Relaxed structures: amorphous SiO2/HfO2 with an oxide layer of 75% Ag and 25% La

Each slab has the added oxide between SiO2 below and HfO2 above. Learned potentials melted, quenched and relaxed it. DFT then relaxed only its middle, for up to 12 steps.

A slab (Ag6Hf24La2O102Si24), relaxed in r2SCAN:
158
Lattice="10.5 0 0 0 10.5 0 0 0 29" pbc="T T F"
O 7.487 4.775 5.293
O 4.785 4.361 5.402
O 6.222 2.207 5.565
O 9.976 4.324 5.726
O 2.153 3.563 5.762
O 9.567 6.902 5.758
Si 6.265 3.812 5.851
O 1.538 8.068 5.978
O 0.274 1.742 6.052
Si 8.825 5.439 6.056
O 9.984 9.557 6.147
O 6.051 10.086 6.125
O 8.296 1.01 6.219
Si 0.625 3.317 6.296
Si 3.409 4.463 6.285
O 2.889 5.972 6.307
O 4.306 8.141 6.382
Si 6.728 1.001 6.549
Si 10.488 8.053 6.496
Si 9.77 0.587 6.64
Si 2.859 7.511 6.747
Si 5.507 8.925 7.128
O 6.395 3.799 7.472
O 8.242 5.737 7.542
O 6.797 7.999 7.566
O 3.838 4.085 7.819
O 0.604 3.731 7.851
O 0.049 7.833 8.148
O 9.853 0.628 8.246
O 6.477 1.127 8.177
O 2.609 7.785 8.33
Si 7.15 6.618 8.359
O 4.895 9.647 8.447
Si 5.287 4.387 8.481
O 5.663 5.964 8.547
Si 1.304 8.2 9.164
Si 5.707 0.25 9.344
Ag 8.688 9.106 9.431
Si 0.764 3.672 9.45
O 1.288 9.808 9.464
Si 0.314 0.628 9.588
O 1.024 2.073 9.773
O 7.724 6.983 9.798
O 5.323 3.703 9.892
O 1.965 4.663 9.94
O 4.818 1.216 10.25
O 9.933 4.276 10.18
O 6.664 9.922 10.392
O 1.235 7.267 10.472
O 9.822 0.343 10.813
Si 5.338 2.568 11.053
Si 1.874 5.837 11.082
Si 7.416 6.547 11.377
O 6.93 2.344 11.453
Si 9.752 4.937 11.69
O 6.646 5.218 11.665
O 8.975 6.354 11.829
O 3.175 6.234 11.879
O 6.528 7.776 11.966
Si 6.747 9.392 11.995
O 0.761 5.315 12.167
O 4.44 2.981 12.277
O 8.342 9.418 12.33
Si 9.509 0.034 12.416
O 9.04 3.811 12.556
Si 7.904 2.666 12.706
O 8.809 1.358 13.008
O 5.783 10.151 12.984
La 4.884 5.094 13.177
O 0.3 10.084 13.222
La 2.337 8.042 13.597
O 7.025 3.051 14.018
O 3.073 10.072 14.042
Ag 1.067 1.492 14.092
O 4.337 7.099 14.376
Hf 4.849 0.204 14.777
O 1.24 3.453 15.071
O 6.734 0.872 15.449
O 4.1 4.676 15.354
Si 7.325 2.368 15.516
O 3.862 1.741 15.587
O 8.975 2.323 15.68
O 2.093 7.338 15.737
Ag 2.007 10.185 15.996
Ag 9.785 0.149 16.139
Hf 2.869 3.337 16.182
O 4.886 9.301 16.184
Hf 3.937 6.514 16.25
Hf 10.192 3.644 16.532
O 6.72 3.351 16.615
O 9.024 5.215 16.572
Ag 7.276 9.3 16.589
Ag 0.267 7.876 16.695
O 2.65 5.173 17.361
O 5.854 5.905 17.485
O 1.386 2.869 17.592
O 8.992 8.442 17.722
Hf 7.532 4.663 17.892
O 2.333 9.949 18.04
O 5.338 0.806 18.232
O 3.858 7.464 18.168
Hf 4.508 9.549 18.179
O 9.203 0.702 18.312
O 9.274 3.479 18.328
O 6.141 8.559 18.924
Hf 2.305 6.183 19.059
O 6.998 3.065 19.308
Hf 5.592 6.698 19.326
O 1.417 7.886 19.291
Hf 8.948 9.541 19.307
O 3.677 2.629 19.556
Hf 1.712 3.06 19.597
Si 1.9 9.417 19.571
Hf 8.843 2.115 19.707
O 0.904 4.931 19.744
Hf 5.482 1.934 19.765
O 7.239 5.649 19.759
O 3.924 5.59 20.016
O 3.477 9.944 20.03
O 0.392 10.012 19.974
O 7.446 0.373 20.061
O 0.24 2.075 20.26
O 2.037 3.744 21.604
O 5.539 3.74 21.602
O 9.034 3.742 21.601
O 2.041 8.993 21.608
O 5.534 8.992 21.602
O 9.036 8.991 21.604
O 2.036 1.021 21.8
O 5.534 1.02 21.801
O 9.036 1.018 21.798
O 2.037 6.271 21.798
O 5.537 6.269 21.796
O 9.037 6.27 21.799
Hf 0.286 5.158 22.086
Hf 3.786 5.157 22.084
Hf 7.286 5.157 22.085
Hf 0.286 10.408 22.089
Hf 3.785 10.406 22.09
Hf 7.284 10.407 22.086
Hf 2.036 2.494 23.188
Hf 5.536 2.494 23.189
Hf 9.035 2.495 23.186
Hf 2.038 7.742 23.19
Hf 5.537 7.743 23.186
Hf 9.037 7.743 23.189
O 0.285 1.349 23.613
O 3.784 1.347 23.615
O 7.286 1.348 23.611
O 0.283 3.79 23.56
O 3.787 3.789 23.56
O 7.286 3.791 23.562
O 0.287 6.598 23.613
O 3.788 6.596 23.611
O 7.287 6.598 23.61
O 0.285 9.039 23.564
O 3.789 9.038 23.566
O 7.284 9.04 23.561

A slab (Ag6Hf24La2O102Si24), relaxed in r2SCAN:
158
Lattice="10.5 0 0 0 10.5 0 0 0 28" pbc="T T F"
O 8.751 1.072 5.004
O 0.899 1.515 5.121
O 9.747 3.645 5.212
O 7.981 8.925 5.282
O 6.188 0.344 5.482
O 3.649 1.097 5.536
O 9.071 6.394 5.488
Si 9.928 2.061 5.592
Si 7.746 10.481 5.721
O 7.373 4.471 5.861
Si 8.949 4.845 5.993
Si 2.13 1.106 6.119
Si 8.864 7.868 6.163
O 10.311 8.581 6.242
Si 5.07 1.144 6.334
O 5.533 2.681 6.5
O 1.906 10.106 6.696
Si 6.373 3.944 7.011
O 9.815 1.931 7.221
O 8.029 0.079 7.327
O 2.064 2.247 7.253
O 5.334 5.141 7.352
Si 0.784 9.171 7.379
O 9.45 4.824 7.55
O 8.181 7.773 7.648
O 4.922 0.519 7.834
O 1.421 7.861 8.065
Si 9.256 0.728 8.16
O 7.304 3.575 8.305
O 10.433 10.126 8.391
O 3.167 4.187 8.501
Si 4.35 5.271 8.62
Si 2.384 2.801 8.716
O 3.718 6.763 8.7
Si 8.48 4.592 8.84
Si 7.715 7.485 9.126
O 7.694 5.91 9.331
Si 2.187 7.078 9.294
Si 4.483 0.879 9.352
O 3.028 1.534 9.473
O 6.222 8.006 9.474
O 8.918 1.304 9.614
O 1.099 3.145 9.586
O 1.202 5.794 9.711
O 5.165 5.076 10.026
O 8.809 8.246 10.044
O 5.385 2.038 10.057
O 9.417 4.274 10.096
O 4.404 9.948 10.139
O 6.87 10.379 10.174
Si 0.519 4.44 10.339
Si 5.8 9.208 10.458
O 2.455 7.823 10.693
Si 8.025 0.791 10.838
Si 9.122 8.705 11.543
O 7.464 2.064 11.65
Si 5.83 2.239 11.611
Si 5.116 5.196 11.643
O 0.208 8.788 11.777
O 0.736 4.294 11.929
O 8.701 10.251 11.862
O 5.83 8.678 11.996
O 3.649 5.646 12.093
O 5.545 3.72 12.184
O 6.244 6.143 12.375
O 8.313 7.694 12.506
O 5.221 1.153 12.585
Hf 2.493 7.2 12.598
Ag 3.507 0.095 12.852
Si 6.72 7.607 12.885
Si 0.615 9.651 13.1
O 0.735 0.745 13.264
O 2.148 9.086 13.37
O 0.831 6.618 13.452
Hf 0.585 4.754 13.82
O 10.028 9.33 14.269
Ag 3.787 2.462 14.406
O 3.57 7.044 14.428
O 6.687 8.024 14.435
Ag 6.264 10.326 14.428
O 9.26 5 14.456
O 2.397 4.638 14.733
O 5.077 4.793 14.788
La 7.186 3.967 14.913
Si 3.709 5.543 15.128
O 5.894 1.9 15.241
Hf 0.212 0.656 15.295
Ag 3.773 9.227 15.357
O 1.885 1.753 15.496
O 9.149 1.909 15.536
La 9.285 7.378 15.698
Ag 5.742 7.439 16.472
O 0.631 9.494 16.483
O 7.523 5.793 16.635
Ag 2.109 7.54 16.749
O 3.717 5.817 16.757
O 0.283 6.108 16.759
O 3.885 0.36 16.98
O 7.319 0.44 17.12
Hf 5.594 1.628 17.169
Hf 2.318 1.955 17.43
O 0.28 1.239 17.458
Hf 8.825 1.944 17.522
O 7.008 3.132 17.474
O 4.161 2.973 17.77
O 1.774 3.735 18.061
O 9.028 8.751 18.052
O 9.336 3.723 18.226
O 5.579 8.643 18.339
Hf 7.498 4.955 18.422
Hf 0.304 9.838 18.437
Hf 3.698 4.831 18.517
Hf 0.331 5.142 18.477
O 2.077 8.768 18.64
Hf 3.829 9.687 18.678
Hf 7.331 9.657 18.652
O 5.584 5.558 18.975
O 5.581 0.642 19.078
O 8.992 0.624 19.104
O 2.231 0.745 19.059
O 2.129 5.987 19.121
O 9.058 6.069 19.107
O 0.348 4.733 20.714
O 3.84 4.725 20.711
O 7.342 4.727 20.709
O 0.341 9.982 20.709
O 3.842 9.977 20.707
O 7.346 9.976 20.707
O 0.344 2.01 20.9
O 3.843 2.003 20.903
O 7.345 2.003 20.903
O 0.345 7.259 20.903
O 3.843 7.252 20.905
O 7.345 7.253 20.904
Hf 2.091 0.892 21.189
Hf 5.593 0.89 21.191
Hf 9.095 0.891 21.192
Hf 2.093 6.14 21.198
Hf 5.593 6.139 21.194
Hf 9.096 6.142 21.193
Hf 0.345 3.476 22.295
Hf 3.843 3.475 22.294
Hf 7.344 3.474 22.292
Hf 0.345 8.728 22.293
Hf 3.845 8.726 22.291
Hf 7.346 8.726 22.292
O 2.092 2.326 22.718
O 5.594 2.326 22.717
O 9.096 2.327 22.72
O 2.094 4.769 22.674
O 5.592 4.768 22.667
O 9.091 4.768 22.664
O 2.094 7.58 22.721
O 5.594 7.577 22.718
O 9.095 7.577 22.72
O 2.092 10.021 22.662
O 5.593 10.018 22.663
O 9.092 10.019 22.667

A slab (Ag6Hf24La2O102Si24), relaxed in r2SCAN:
158
Lattice="10.5 0 0 0 10.5 0 0 0 29" pbc="T T F"
O 8.5 3.417 5.042
O 6.526 1.433 5.56
Si 7.221 2.867 5.962
O 3.839 0.305 6.13
O 5.876 3.805 6.174
Si 9.366 3.855 6.431
Si 5.399 0.698 6.527
O 9.153 5.465 6.584
O 0.466 3.497 6.651
O 6.089 9.77 6.794
O 1.533 9.385 6.981
Si 2.679 0.043 7.278
O 8.234 2.994 7.314
O 3.312 3.668 7.275
O 7.688 7.738 7.372
O 1.906 1.447 7.51
Si 4.943 3.433 7.485
Si 1.785 3.06 7.576
O 5.182 1.82 7.717
Si 8.811 6.591 7.705
O 10.291 7.312 7.897
Si 6.584 8.789 7.962
Si 1.046 8.331 8.16
O 2.461 7.602 8.603
O 5.242 8.067 8.584
O 3.459 9.999 8.624
O 5.672 4.279 8.665
O 8.081 5.749 8.902
O 7.314 9.8 9.011
O 1.367 3.552 9.073
Si 3.756 8.474 9.156
O 0.505 9.265 9.374
Si 6.825 4.974 9.58
O 7.436 3.653 10.294
O 6.226 6.093 10.606
Si 7.615 10.072 10.557
Si 1.71 3.278 10.689
O 3.862 8.418 10.731
O 7.829 1.149 10.812
O 5.313 1.882 10.838
Si 10.495 9.449 10.901
O 2.762 2.054 10.974
O 8.89 9.182 10.999
Si 6.831 2.385 11.141
O 0.215 0.482 11.283
O 2.327 4.643 11.3
O 6.319 9.583 11.351
O 0.336 2.961 11.598
Si 4.064 1.544 11.846
Si 4.877 9.074 11.803
O 0.727 8.494 11.96
Si 5.897 6.259 12.204
Ag 8.914 4.22 12.292
O 4.073 10.424 12.257
O 4.668 5.211 12.419
Si 0.176 1.528 12.51
O 6.874 2.978 12.618
Si 3.049 5.313 12.603
O 2.565 6.858 12.668
O 5.305 7.75 12.681
O 7.134 5.81 13.097
O 9.248 1.429 13.335
O 4.271 2.237 13.284
Si 1.466 7.906 13.286
O 1.383 1.381 13.503
Ag 8.957 6.618 13.582
O 2.778 4.601 13.994
Ag 0.437 4.688 14.217
O 0.391 7.083 14.2
Hf 5.752 3.249 14.299
O 2.156 8.944 14.303
Ag 4.043 7.454 14.845
Si 8.733 1.649 14.905
O 7.26 2.28 15.051
La 2.716 0.703 15.174
O 9.76 2.857 15.379
O 5.422 4.959 15.356
Ag 8.637 8.656 15.508
O 6.28 7.841 15.742
O 1.884 3.221 15.813
O 8.718 0.334 15.858
O 4.662 2.485 15.937
O 4.841 10.201 15.897
Hf 3.456 4.485 16.039
O 8.919 6.411 16.137
O 2.743 6.257 16.284
Si 0.492 2.76 16.456
O 0.771 1.176 16.645
Si 5.522 8.94 16.644
Hf 7.089 6.108 16.711
La 0.885 7.501 16.738
Hf 5.295 1.224 17.404
O 2.229 9.288 17.502
O 0.102 3.708 17.685
O 6.501 9.825 17.662
O 6.604 4.562 17.847
O 4.675 8.187 17.771
O 3.289 1.167 17.949
O 10.039 9.342 17.867
O 7.202 1.832 18.041
Hf 8.426 0.089 18.124
O 3.333 4.155 18.076
O 7.38 7.175 18.35
Hf 1.08 0.21 18.441
O 9.71 1.314 18.956
O 1.982 6.987 18.951
O 5.168 1.91 19.339
Hf 3.203 8.607 19.279
Hf 6.669 3.375 19.37
Hf 3.298 2.608 19.491
Hf 10.353 3.134 19.573
Hf 3.233 5.594 19.568
Ag 9.537 7.585 19.582
Hf 6.295 8.323 19.552
O 1.476 1.826 19.682
O 4.614 6.997 19.87
O 7.986 9.592 19.86
O 8.514 4.004 19.991
O 1.615 9.626 20.044
O 4.834 9.652 20.015
O 4.812 4.261 20.095
O 1.574 4.362 20.072
O 3.157 3.025 21.672
O 6.653 3.029 21.674
O 10.159 3.033 21.67
O 3.159 8.277 21.663
O 6.658 8.281 21.667
O 10.158 8.283 21.671
O 3.159 0.304 21.865
O 6.66 0.308 21.86
O 10.159 0.309 21.857
O 3.158 5.551 21.859
O 6.659 5.556 21.862
O 10.157 5.56 21.868
Hf 1.408 9.691 22.149
Hf 4.91 9.69 22.149
Hf 8.409 9.692 22.15
Hf 1.405 4.441 22.154
Hf 4.908 4.436 22.153
Hf 8.409 4.443 22.155
Hf 3.159 7.024 23.247
Hf 3.159 1.774 23.256
Hf 6.659 1.774 23.255
Hf 10.16 1.776 23.252
Hf 6.659 7.027 23.25
Hf 10.159 7.03 23.256
O 1.405 3.068 23.628
O 4.904 3.069 23.632
O 8.411 3.068 23.625
O 1.411 8.32 23.622
O 4.908 8.319 23.621
O 8.408 8.321 23.623
O 1.407 0.626 23.678
O 4.912 0.627 23.677
O 8.41 0.626 23.678
O 1.411 5.879 23.679
O 4.908 5.878 23.673
O 8.406 5.88 23.684

A slab (Ag6Hf24La2O102Si24), relaxed in r2SCAN:
158
Lattice="10.5 0 0 0 10.5 0 0 0 28" pbc="T T F"
O 8.848 3.365 5.045
O 1.021 2.878 5.066
O 9.662 0.844 5.196
O 3.728 3.622 5.231
O 8.934 8.699 5.193
O 1.872 5.429 5.252
O 8.555 5.945 5.275
O 5.6 1.878 5.534
O 6.349 4.383 5.527
Si 10.038 2.383 5.585
Si 2.183 3.877 5.661
Si 7.954 4.515 5.792
O 3.03 7.819 5.88
Si 8.817 10.15 5.928
Si 5.149 3.364 5.979
Si 9.135 7.288 5.994
O 4.617 9.996 6.048
O 7.244 10.468 6.044
Si 1.817 6.752 6.208
O 0.26 7.228 6.172
Si 5.798 0.552 6.424
Si 4.233 8.568 6.715
O 5.679 7.827 6.91
O 10.024 2.492 7.213
O 2.139 3.711 7.282
O 8.171 4.303 7.407
O 8.223 7.359 7.353
O 9.385 9.998 7.429
O 4.959 3.397 7.607
O 2.187 6.271 7.719
O 5.723 0.973 8.006
Si 6.803 7.678 8.079
Si 9.48 3.697 8.155
O 3.749 8.803 8.229
O 1.15 9.013 8.226
O 0.044 4.913 8.258
Si 1.66 4.864 8.314
O 6.197 6.169 8.525
Si 10.202 9.527 8.71
Si 5.553 2.474 8.767
Si 2.503 9.139 9.164
O 6.652 3.532 9.413
O 7.072 8.445 9.46
O 9.366 2.945 9.59
O 9.621 8.253 9.595
O 2.747 0.146 9.657
O 10.183 0.334 9.724
Si 6.678 5.167 9.679
O 2.223 4.719 9.803
O 4.49 2.151 9.906
O 8.115 5.929 10.094
Si 8.304 7.601 10.283
O 2.499 8.163 10.438
Si 9.381 1.556 10.511
Si 3.291 1.311 10.619
O 2.015 2.289 10.771
O 7.879 1.121 10.855
Ag 5.99 0.025 10.973
O 5.695 5.308 10.959
Si 2.123 3.847 11.156
O 8.03 7.848 11.822
O 10.106 1.968 11.943
O 3.936 0.808 11.988
O 3.521 3.949 11.975
O 0.801 4.274 12.009
O 3.606 6.415 12.046
Si 2.906 7.859 11.976
Si 4.592 5.155 12.128
O 3.962 8.852 12.683
Ag 7.809 5.257 12.752
O 1.507 7.87 12.81
Ag 6.086 8.441 12.767
Ag 7.24 1.725 12.861
Si 10.485 3.172 12.983
Ag 9.307 7.511 13.435
O 5.471 4.978 13.458
O 9.151 3.769 13.711
Hf 3.645 0.138 13.943
O 1.025 3.028 14.225
Ag 1.731 5.246 14.186
Si 1.54 8.222 14.443
O 1.97 9.787 14.523
O 8.978 0.993 14.644
O 7.368 8.667 14.585
O 3.312 1.847 14.657
O 6.666 2.622 14.769
O 2.575 7.096 15.002
O 0.063 8.043 15.067
Hf 5.681 4.286 15.351
Hf 8.609 2.653 15.546
O 4.624 9.789 15.546
Hf 5.955 8.226 15.85
O 5.51 6.296 15.895
Hf 2.142 2.814 16.031
O 3.861 4.058 16.038
La 9.13 9.747 15.972
O 7.503 4.423 16.418
O 10.439 2.44 16.708
La 3.272 6.322 17.055
O 2.638 1.315 17.196
O 7.37 8.634 17.186
O 2.137 8.651 17.233
O 8.079 1.446 17.256
O 1.673 4.589 17.251
Hf 3.611 10.136 17.446
O 4.822 8.185 17.765
O 9.445 5.342 18.168
O 5.36 0.15 18.344
O 10.434 10.229 18.332
O 6 3.387 18.444
Hf 7.538 4.81 18.381
Hf 10.008 1.732 18.548
Hf 6.699 1.565 18.745
Hf 0.654 4.931 18.922
Hf 6.448 8.622 18.93
Hf 1.211 8.778 18.93
O 1.761 6.716 19.164
O 7.179 6.696 19.182
O 0.797 3.006 19.315
O 8.389 3.015 19.26
O 2.711 9.988 19.309
O 7.714 10.213 19.353
O 4.382 1.432 20.886
O 9.63 1.429 20.867
O 4.38 4.931 20.885
O 9.63 4.924 20.87
O 4.383 8.426 20.885
O 9.63 8.43 20.868
O 1.854 1.428 21.073
O 7.101 1.425 21.07
O 1.856 4.925 21.076
O 7.101 4.927 21.064
O 1.857 8.43 21.075
O 7.102 8.425 21.061
Hf 8.219 3.177 21.348
Hf 8.221 6.676 21.348
Hf 8.219 10.176 21.347
Hf 2.972 3.176 21.372
Hf 2.973 6.678 21.369
Hf 2.971 10.179 21.368
Hf 0.378 1.426 22.456
Hf 5.637 1.424 22.468
Hf 0.382 4.923 22.458
Hf 5.638 4.926 22.465
Hf 0.381 8.427 22.456
Hf 5.639 8.423 22.463
O 4.343 3.18 22.845
O 9.587 3.175 22.823
O 4.342 6.677 22.845
O 9.588 6.677 22.823
O 4.342 10.179 22.84
O 9.586 10.182 22.822
O 1.53 3.173 22.893
O 6.786 3.177 22.881
O 1.528 6.676 22.885
O 6.786 6.676 22.879
O 1.527 10.176 22.889
O 6.785 10.17 22.881

A slab (Ag6Hf24La2O102Si24), relaxed in r2SCAN:
158
Lattice="10.5 0 0 0 10.5 0 0 0 29" pbc="T T F"
O 0.058 4.29 5.302
O 0.013 8.662 5.294
O 9.067 2.102 5.41
O 8.322 10.027 5.373
O 1.52 6.485 5.545
O 8.272 7.332 5.568
O 2.578 8.879 5.634
O 6.614 1.457 5.692
O 2.605 4.09 5.667
O 8.034 4.657 5.764
Si 9.034 8.709 5.943
Si 8.101 0.973 6.047
Si 9.26 3.594 5.971
Si 1.323 4.971 6.042
Si 1.286 8.006 6.022
O 4.821 10.1 6.057
O 4.25 2.17 6.151
O 4.728 7.453 6.188
Si 5.319 1.043 6.547
O 4.949 4.838 6.49
Si 3.943 8.838 6.484
Si 3.852 3.66 6.579
Si 8.076 6.075 6.571
Si 5.199 6.271 7.194
O 6.773 6.34 7.455
O 9.481 3.463 7.588
O 1.049 8.034 7.635
O 9.126 8.83 7.568
O 8.233 0.871 7.669
O 1.112 4.947 7.67
O 9.29 6.03 7.653
O 5.707 0.946 8.137
O 3.523 3.583 8.139
O 3.565 8.89 8.063
Si 10.117 4.784 8.292
O 4.507 6.543 8.641
Si 10.39 8.672 8.571
Si 7.152 0.854 8.889
O 1.491 1.993 8.916
O 0.299 10.157 8.945
Si 4.011 7.952 9.31
Si 2.675 3.07 9.42
O 7.303 2.221 9.738
O 10.189 7.673 9.793
Si 0.961 0.772 9.862
O 10.016 4.681 9.872
O 7.239 10.107 9.917
O 5.366 8.366 10.148
O 2.028 4.327 10.238
O 2.8 8.005 10.376
O 3.584 2.401 10.555
Ag 6.769 6.544 10.597
O 2.102 0.049 10.773
O 10.263 1.313 10.783
Si 6.013 9.662 10.93
O 4.884 0.291 11.019
Si 0.658 4.631 11.021
O 7.393 4.566 11.063
Si 7.204 3.002 11.169
Si 10.309 7.437 11.386
Si 2.315 9.109 11.504
Si 4.477 1.717 11.718
O 0.645 6.082 11.737
O 5.813 2.598 11.899
O 8.879 7.608 12.033
O 0.766 8.658 11.976
O 8.352 2.318 12.135
O 0.296 3.511 12.126
Si 9.96 2.11 12.172
O 6.604 9.328 12.363
O 3.153 9.053 12.844
Ag 8.105 5.462 13.041
La 8.785 9.811 13.054
O 3.821 1.534 13.177
O 10.277 1.118 13.377
Ag 5.142 9.537 14.145
O 9.792 8.365 14.657
La 1.674 8.454 14.674
O 8.817 4.226 14.775
Ag 0.135 3.127 14.942
O 7.632 6.998 15.108
Hf 3.626 1.423 15.209
O 7.817 9.758 15.371
O 2.205 2.842 15.488
Si 8.474 8.293 15.648
O 5.51 0.896 15.741
O 2.587 10.351 15.72
O 2.843 7.041 15.825
Hf 9.065 5.686 15.994
Ag 5.004 7.357 15.987
O 0.447 5.73 16.665
Hf 6.945 0.145 17.036
Ag 6.638 3.648 17.103
O 8.889 7.787 17.116
O 0.862 8.593 17.181
O 3.607 1.831 17.343
O 6.069 8.834 17.282
O 7.97 1.902 17.354
Hf 1.895 3.157 17.446
O 3.047 4.898 17.458
O 0.756 1.304 17.594
O 8.207 5.174 17.642
Hf 1.935 6.764 17.647
Hf 1.973 10.194 17.805
O 3.256 8.513 18.073
O 8.718 10.193 18.182
O 0.104 3.506 18.382
Hf 9.405 1.687 18.702
O 5.356 6.595 18.682
Hf 9.838 8.613 18.802
O 5.826 0.162 19.021
Hf 4.995 8.522 18.972
Hf 4.459 1.675 19.116
Hf 4.278 5.027 19.078
Hf 9.524 5.016 19.119
O 0.193 6.773 19.134
O 5.585 3.349 19.189
O 2.962 0.458 19.447
O 2.895 3.246 19.445
O 0.793 9.757 19.465
O 2.737 6.214 19.683
O 8.331 3.405 19.763
O 8.631 0.903 20.467
O 0.641 1.577 20.622
O 3.77 8.969 20.687
O 0.464 4.703 20.793
O 8.709 5.779 20.834
O 8.882 8.61 20.89
O 5.293 4.993 20.95
O 6.197 8.367 21.032
Hf 1.8 3.162 21.196
Hf 6.784 3.475 21.217
Hf 2.086 10.317 21.231
Hf 7.226 10.213 21.299
O 6.089 1.553 21.372
Hf 1.692 6.424 21.453
O 1.234 8.393 21.568
O 3.113 1.713 21.723
Hf 7.364 6.897 21.979
Hf 9.784 1.398 22.142
O 2.728 4.619 22.202
O 8.417 2.893 22.263
Hf 9.572 4.706 22.359
Hf 4.572 8.533 22.434
Hf 9.957 8.677 22.6
O 7.294 4.969 22.665
O 3.275 6.947 22.66
Hf 4.699 1.304 22.805
O 0.38 3.087 22.785
Hf 4.582 5.206 22.765
O 0.156 6.366 22.845
O 0.605 10.449 22.752
O 8.606 10.355 22.807
O 5.89 10.114 22.925
O 3.377 10.095 22.964
O 5.661 6.919 23.198
O 5.03 3.254 23.279
O 8.423 7.655 23.372

A slab (Ag6Hf24La2O102Si24), relaxed in r2SCAN:
158
Lattice="10.5 0 0 0 10.5 0 0 0 29" pbc="T T F"
O 4.976 3.59 5.401
O 7.311 4.863 5.452
O 5.118 6.359 5.461
O 6.064 8.851 5.513
O 5.819 0.955 5.602
O 8.28 0.032 5.733
O 8.697 2.614 5.707
O 0.345 1.408 5.779
O 3.318 1.573 5.879
Si 5.746 4.946 5.917
O 3.46 8.271 6.116
Si 6.719 10.214 6.138
Si 4.845 2.131 6.152
O 9.864 5.05 6.21
Si 5.002 7.804 6.19
Si 9.296 1.217 6.283
Si 8.514 4.124 6.264
Si 1.825 1.175 6.457
O 1.703 10.051 6.462
O 1.164 7.209 6.668
Si 2.095 8.552 6.942
Si 0.31 5.913 7.242
O 5.679 4.941 7.55
O 1.847 2.175 7.745
O 5.481 2.404 7.663
O 7.958 3.794 7.761
O 5.318 7.782 7.79
O 6.62 9.999 7.775
O 9.252 0.925 7.912
O 1.253 4.799 7.974
Si 6.4 3.652 8.234
O 9.771 6.56 8.267
O 2.117 8.838 8.541
Si 1.799 3.466 8.723
Si 5.643 9.071 8.724
O 8.858 8.914 8.941
O 4.357 10.012 9.042
Si 9.061 0.016 9.228
O 3.282 3.927 9.359
Si 9.161 7.418 9.497
Si 2.882 9.655 9.727
O 6.024 3.533 9.787
O 10.456 0.267 10.048
O 2.47 0.692 10.047
O 0.917 2.871 9.974
O 7.859 6.618 10.053
O 6.348 8.703 10.081
O 7.911 0.632 10.184
Si 4.598 4.166 10.361
Si 1.073 1.343 10.526
O 5.188 5.734 10.494
O 10.254 7.617 10.698
O 2.249 8.749 10.986
Si 6.672 6.15 11.114
Si 0.895 8.194 11.713
Si 6.066 8.895 11.674
Si 7.685 0.689 11.8
O 4.306 3.612 11.841
O 4.644 9.534 11.924
O 7.368 5.027 12.028
O 1.1 1.355 12.152
O 6.553 1.697 12.241
O 6.276 7.35 12.178
O 7.337 9.68 12.313
O 9.084 1.059 12.534
Ag 4.092 1.246 12.497
O 1.193 6.885 12.66
O 0.265 9.384 12.673
Ag 9.384 6.042 12.793
Si 0.023 0.468 13.01
Ag 3.879 7.681 13.03
Ag 2.815 5.109 13.063
La 6.402 3.565 13.456
O 8.907 4.165 14.493
O 4.527 4.688 14.469
O 0.067 0.878 14.562
Ag 1.698 7.501 14.629
O 3.546 0.404 14.664
O 8.182 6.773 14.905
O 4.934 8.615 14.924
Ag 2.461 2.173 15.122
Hf 9.651 2.485 15.376
O 0.897 3.654 15.503
O 7.589 1.831 15.599
Si 8.378 5.316 15.569
Si 3.878 9.658 15.588
O 6.926 4.663 15.941
La 6.918 8.349 16.026
O 2.549 8.759 16.117
Hf 4.919 4.811 16.322
O 9.418 5.499 16.821
Hf 6.308 1.384 17.042
O 4.711 10.179 16.962
O 4.854 2.909 17.072
O 5.531 6.623 17.146
O 3.095 5.113 17.159
O 9.984 9.524 17.183
O 9.807 2.841 17.298
Hf 1.05 4.215 17.446
O 7.298 10.195 17.634
Hf 1.234 8.74 17.733
O 2.111 2.586 17.834
O 1.03 6.462 17.934
O 7.893 7.651 18.347
O 2.136 10.38 18.285
O 7.057 2.283 18.536
Hf 9.495 6.348 18.699
Hf 3.673 3.022 18.847
Hf 8.906 9.861 18.776
Hf 6.358 6.453 18.939
Hf 3.883 9.819 18.908
Hf 8.76 3.035 18.988
O 7.78 5.033 18.988
Hf 3.011 6.154 18.966
O 2.654 8.123 19.102
O 4.617 1.196 19.348
O 10.242 4.537 19.332
O 4.877 4.907 19.294
O 9.649 1.142 19.379
O 5.2 8.123 19.444
O 10.228 8.246 19.393
O 2.241 4.485 19.488
O 3.68 2.915 21.042
O 8.931 2.911 21.041
O 3.682 6.408 21.036
O 8.929 6.413 21.036
O 3.68 9.925 21.034
O 8.928 9.924 21.032
O 0.955 2.913 21.24
O 6.205 2.91 21.23
O 0.952 6.41 21.233
O 6.204 6.406 21.237
O 0.953 9.915 21.23
O 6.202 9.91 21.234
Hf 5.087 1.161 21.522
Hf 10.337 1.163 21.525
Hf 5.087 4.657 21.527
Hf 10.339 4.66 21.528
Hf 5.093 8.159 21.524
Hf 10.34 8.163 21.52
Hf 2.423 2.912 22.628
Hf 7.67 2.908 22.623
Hf 2.425 6.41 22.619
Hf 7.675 6.407 22.622
Hf 2.424 9.915 22.617
Hf 7.675 9.912 22.619
O 3.713 1.163 22.996
O 6.519 1.161 23.048
O 8.962 1.16 22.997
O 3.715 4.662 23
O 8.962 4.662 22.996
O 1.278 8.163 23.042
O 3.716 8.164 22.989
O 6.528 8.158 23.048
O 8.967 8.164 22.989
O 1.271 1.16 23.051
O 1.274 4.664 23.054
O 6.523 4.656 23.052
